Relaxed surfaces of WO3 (P-3c1)

Miller indices refer to the conventional cell with roughly a = 10.2 Å, c = 7.7 Å. A slab's termination, or an adsorbate's site, needn't be the most stable one. Unless it was free, the lattice is the bulk crystal's, which may come from another functional.

A (10-10) slab (36 O and 12 W atoms), relaxed in r2SCAN:
48
Lattice="7.7515 0 0 0 10.1036 0 0 0 23.574" pbc="T T F"
O 0.081 2.868 7.296
O 3.957 7.235 7.296
O 3.845 4.954 8.781
O 7.721 5.149 8.781
W 0.204 3.297 8.923
W 4.08 6.807 8.923
O 5.775 3.179 9.14
O 1.899 6.925 9.14
O 2.012 3.246 9.157
O 5.888 6.858 9.157
W 4.041 3.195 9.561
W 0.165 6.908 9.561
O 3.776 1.384 9.726
O 7.726 1.501 9.7
O 3.85 8.603 9.7
O 7.652 8.72 9.726
O 5.711 0.106 10.953
W 7.49 0.233 10.967
W 3.614 9.87 10.967
O 1.835 9.997 10.953
O 0.035 3.849 11.147
O 3.911 6.254 11.147
O 4.06 3.679 11.227
O 0.184 6.424 11.227
O 3.692 1.372 12.347
O 7.567 8.731 12.347
O 7.717 1.202 12.427
O 3.841 8.901 12.427
W 0.262 4.819 12.607
O 2.041 4.946 12.621
O 5.917 5.158 12.621
W 4.138 5.285 12.607
O 3.975 3.668 13.848
O 0.099 6.436 13.848
O 0.026 3.551 13.874
O 3.901 6.552 13.874
W 3.711 1.857 14.013
W 7.586 8.247 14.013
O 5.74 1.806 14.417
O 1.977 1.873 14.434
O 5.853 8.231 14.434
O 1.864 8.298 14.417
W 7.547 1.755 14.651
W 3.672 8.348 14.651
O 3.906 0.098 14.793
O 0.031 10.006 14.793
O 7.671 2.184 16.278
O 3.795 7.92 16.278

A (10-10) slab with H added as an adsorbate (1 H, 36 O and 12 W atoms, net moment 0.2 μB), relaxed in r2SCAN with the first 32 atoms held:
49
Lattice="7.7515 0 0 0 10.1036 0 0 0 23.574" pbc="T T F"
O 0.081 2.868 6.046
O 3.957 7.235 6.046
O 3.845 4.954 7.531
O 7.721 5.149 7.531
W 0.204 3.297 7.673
W 4.08 6.807 7.673
O 2.012 3.246 7.907
O 5.775 3.179 7.89
O 1.899 6.925 7.89
O 5.888 6.858 7.907
W 4.041 3.195 8.311
W 0.165 6.908 8.311
O 7.726 1.501 8.45
O 3.85 8.603 8.45
O 3.776 1.384 8.476
O 7.652 8.72 8.476
O 5.711 0.106 9.703
W 7.49 0.233 9.717
W 3.614 9.87 9.717
O 1.835 9.997 9.703
O 0.035 3.849 9.897
O 3.911 6.254 9.897
O 4.06 3.679 9.977
O 0.184 6.424 9.977
O 3.692 1.372 11.097
O 7.567 8.731 11.097
O 7.717 1.202 11.177
O 3.841 8.901 11.177
W 0.262 4.819 11.357
O 2.041 4.946 11.371
O 5.917 5.158 11.371
W 4.138 5.285 11.357
O 0.001 3.537 12.607
O 3.962 3.663 12.642
O 0.087 6.397 12.611
O 3.89 6.55 12.632
W 3.709 1.846 12.759
W 7.631 8.212 12.752
O 5.784 1.775 13.055
O 1.918 1.853 13.134
W 7.588 1.699 13.199
O 5.868 8.226 13.199
O 1.861 8.292 13.152
W 3.722 8.341 13.396
O 0.002 10.004 13.521
O 3.869 0.124 13.576
O 7.649 2.204 14.994
O 3.806 7.924 15.03
H 0.721 2.309 15.481

A (10-10) slab with H added as an adsorbate (1 H, 36 O and 12 W atoms), relaxed in r2SCAN with the first 32 atoms held:
49
Lattice="7.7515 0 0 0 10.1036 0 0 0 23.574" pbc="T T F"
O 0.081 2.868 6.046
O 3.957 7.235 6.046
O 3.845 4.954 7.531
O 7.721 5.149 7.531
W 0.204 3.297 7.673
W 4.08 6.807 7.673
O 2.012 3.246 7.907
O 5.775 3.179 7.89
O 1.899 6.925 7.89
O 5.888 6.858 7.907
W 4.041 3.195 8.311
W 0.165 6.908 8.311
O 7.726 1.501 8.45
O 3.85 8.603 8.45
O 3.776 1.384 8.476
O 7.652 8.72 8.476
O 5.711 0.106 9.703
W 7.49 0.233 9.717
W 3.614 9.87 9.717
O 1.835 9.997 9.703
O 0.035 3.849 9.897
O 3.911 6.254 9.897
O 4.06 3.679 9.977
O 0.184 6.424 9.977
O 3.692 1.372 11.097
O 7.567 8.731 11.097
O 7.717 1.202 11.177
O 3.841 8.901 11.177
W 0.262 4.819 11.357
O 2.041 4.946 11.371
O 5.917 5.158 11.371
W 4.138 5.285 11.357
O 3.943 3.694 12.589
O 3.856 6.54 12.631
O 0.019 3.611 12.669
W 3.747 1.86 12.758
W 7.635 8.391 12.793
O 0.205 6.377 12.87
O 5.745 1.847 13.138
O 1.845 8.322 13.145
O 1.963 1.877 13.185
O 5.863 8.205 13.163
H 1.072 6.264 13.29
W 7.601 1.835 13.403
W 3.742 8.35 13.38
O 3.88 0.102 13.543
O 7.708 10.031 13.575
O 7.676 2.221 15.041
O 3.809 7.914 15.009

A (10-10) slab (36 O and 12 W atoms), relaxed in HSE06+D4 with the first 32 atoms held:
48
Lattice="7.7515 0 0 0 10.1036 0 0 0 23.574" pbc="T T F"
O 0.081 2.868 6.046
O 3.957 7.235 6.046
O 3.845 4.954 7.531
O 7.721 5.149 7.531
W 0.204 3.297 7.673
W 4.08 6.807 7.673
O 2.012 3.246 7.907
O 5.775 3.179 7.89
O 1.899 6.925 7.89
O 5.888 6.858 7.907
W 4.041 3.195 8.311
W 0.165 6.908 8.311
O 7.726 1.501 8.45
O 3.85 8.603 8.45
O 3.776 1.384 8.476
O 7.652 8.72 8.476
O 5.711 0.106 9.703
W 7.49 0.233 9.717
W 3.614 9.87 9.717
O 1.835 9.997 9.703
O 0.035 3.849 9.897
O 3.911 6.254 9.897
O 4.06 3.679 9.977
O 0.184 6.424 9.977
O 3.692 1.372 11.097
O 7.567 8.731 11.097
O 7.717 1.202 11.177
O 3.841 8.901 11.177
W 0.262 4.819 11.357
O 2.041 4.946 11.371
O 5.917 5.158 11.371
W 4.138 5.285 11.357
O 0.026 3.547 12.607
O 3.976 3.662 12.581
O 0.1 6.442 12.581
O 3.902 6.557 12.607
W 3.704 1.858 12.75
W 7.58 8.245 12.75
O 5.739 1.805 13.152
O 1.985 1.875 13.166
O 5.861 8.228 13.166
O 1.863 8.299 13.152
W 7.533 1.748 13.371
W 3.657 8.356 13.371
O 3.906 0.098 13.512
O 0.03 10.005 13.512
O 7.672 2.171 14.989
O 3.797 7.933 14.989

A (10-10) slab with H added as an adsorbate (1 H, 36 O and 12 W atoms), relaxed in HSE06+D4 with the first 32 atoms held:
49
Lattice="7.7515 0 0 0 10.1036 0 0 0 23.574" pbc="T T F"
O 0.081 2.868 6.046
O 3.957 7.235 6.046
O 3.845 4.954 7.531
O 7.721 5.149 7.531
W 0.204 3.297 7.673
W 4.08 6.807 7.673
O 2.012 3.246 7.907
O 5.775 3.179 7.89
O 1.899 6.925 7.89
O 5.888 6.858 7.907
W 4.041 3.195 8.311
W 0.165 6.908 8.311
O 7.726 1.501 8.45
O 3.85 8.603 8.45
O 3.776 1.384 8.476
O 7.652 8.72 8.476
O 5.711 0.106 9.703
W 7.49 0.233 9.717
W 3.614 9.87 9.717
O 1.835 9.997 9.703
O 0.035 3.849 9.897
O 3.911 6.254 9.897
O 4.06 3.679 9.977
O 0.184 6.424 9.977
O 3.692 1.372 11.097
O 7.567 8.731 11.097
O 7.717 1.202 11.177
O 3.841 8.901 11.177
W 0.262 4.819 11.357
O 2.041 4.946 11.371
O 5.917 5.158 11.371
W 4.138 5.285 11.357
O 0.002 3.542 12.589
O 3.955 3.662 12.63
O 0.086 6.404 12.587
O 3.89 6.557 12.612
W 3.707 1.85 12.746
W 7.638 8.211 12.741
O 5.797 1.802 13.039
O 1.924 1.871 13.123
O 1.86 8.296 13.138
W 7.588 1.696 13.179
O 5.885 8.225 13.188
W 3.722 8.35 13.366
O 3.861 0.13 13.542
O 7.743 10.015 13.49
O 7.667 2.218 14.96
O 3.808 7.945 14.992
H 0.737 2.373 15.432

A (10-10) slab with H added as an adsorbate (1 H, 36 O and 12 W atoms, net moment 1 μB), relaxed in HSE06+D4 with the first 32 atoms held:
49
Lattice="7.7515 0 0 0 10.1036 0 0 0 23.574" pbc="T T F"
O 0.081 2.868 6.046
O 3.957 7.235 6.046
O 3.845 4.954 7.531
O 7.721 5.149 7.531
W 0.204 3.297 7.673
W 4.08 6.807 7.673
O 2.012 3.246 7.907
O 5.775 3.179 7.89
O 1.899 6.925 7.89
O 5.888 6.858 7.907
W 4.041 3.195 8.311
W 0.165 6.908 8.311
O 7.726 1.501 8.45
O 3.85 8.603 8.45
O 3.776 1.384 8.476
O 7.652 8.72 8.476
O 5.711 0.106 9.703
W 7.49 0.233 9.717
W 3.614 9.87 9.717
O 1.835 9.997 9.703
O 0.035 3.849 9.897
O 3.911 6.254 9.897
O 4.06 3.679 9.977
O 0.184 6.424 9.977
O 3.692 1.372 11.097
O 7.567 8.731 11.097
O 7.717 1.202 11.177
O 3.841 8.901 11.177
W 0.262 4.819 11.357
O 2.041 4.946 11.371
O 5.917 5.158 11.371
W 4.138 5.285 11.357
O 0.007 3.536 12.592
O 3.965 3.659 12.621
O 0.089 6.404 12.591
O 3.891 6.555 12.612
W 3.71 1.849 12.749
W 7.624 8.212 12.74
O 5.791 1.772 13.034
O 1.929 1.855 13.116
O 1.862 8.291 13.143
W 7.586 1.693 13.173
O 5.883 8.227 13.182
W 3.704 8.35 13.362
O 3.873 0.125 13.545
O 0.011 10.007 13.489
O 7.642 2.194 14.965
O 3.814 7.936 14.986
H 0.711 2.288 15.453
